Relaxed point defects in Hf2Sb (P4/nmm)

Each is one defect in a periodic cell, named by the atoms that it adds and removes. Nearby atoms may have rearranged, and its site needn't be the most stable one. Unless it was free, the lattice is the bulk crystal's, which may come from another functional.

One Hf vacancy (Hf31Sb16), relaxed in PBEsol:
47
Lattice="0 -8.0592 7.8791 -8.0592 0 7.8791 -16.1183 -16.1183 15.7582" pbc="T T T"
Hf -1.023 -5.049 5.003
Hf -5.037 -1.051 5.035
Hf -5.037 -4.962 5.055
Sb -2.998 -2.99 5.764
Hf -1.004 -7.052 7.84
Hf -5.037 -7.052 7.879
Hf -7.041 -5.048 7.879
Hf -3.033 -5.048 7.879
Sb -9.099 -9.091 9.994
Sb -5.037 -9.036 10.049
Sb -9.099 -5.013 9.994
Hf -7.127 -7.052 10.703
Hf -13.096 -13.052 12.914
Hf -9.051 -13.108 12.882
Hf -13.096 -9.142 12.934
Hf -9.082 -9.054 12.882
Sb -11.057 -11.114 13.643
Sb -7.076 -11.049 13.643
Sb -11.112 -7.052 13.588
Sb -7.014 -7.052 13.579
Hf -9.07 -15.111 15.719
Hf -14.969 -13.238 15.758
Hf -11.224 -13.238 15.758
Hf -13.096 -11.085 15.797
Hf -9.067 -11.081 15.758
Hf -15.1 -9.056 15.758
Hf -11.092 -9.056 15.758
Sb -17.093 -17.15 17.873
Sb -13.096 -17.088 17.938
Sb -17.093 -13.072 17.873
Sb -13.096 -13.133 17.938
Hf -15.155 -15.111 18.603
Hf -11.037 -15.111 18.603
Hf -15.099 -11.066 18.635
Hf -11.093 -11.066 18.635
Hf -17.11 -17.114 20.761
Sb -15.135 -19.173 21.522
Sb -19.178 -15.111 21.458
Sb -15.08 -15.111 21.467
Hf -17.126 -19.141 23.637
Hf -23.028 -16.984 23.637
Hf -19.283 -16.984 23.637
Hf -21.155 -19.137 23.676
Sb -21.155 -21.186 25.807
Hf -19.065 -23.17 26.461
Hf -23.158 -19.156 26.514
Hf -19.153 -19.156 26.514
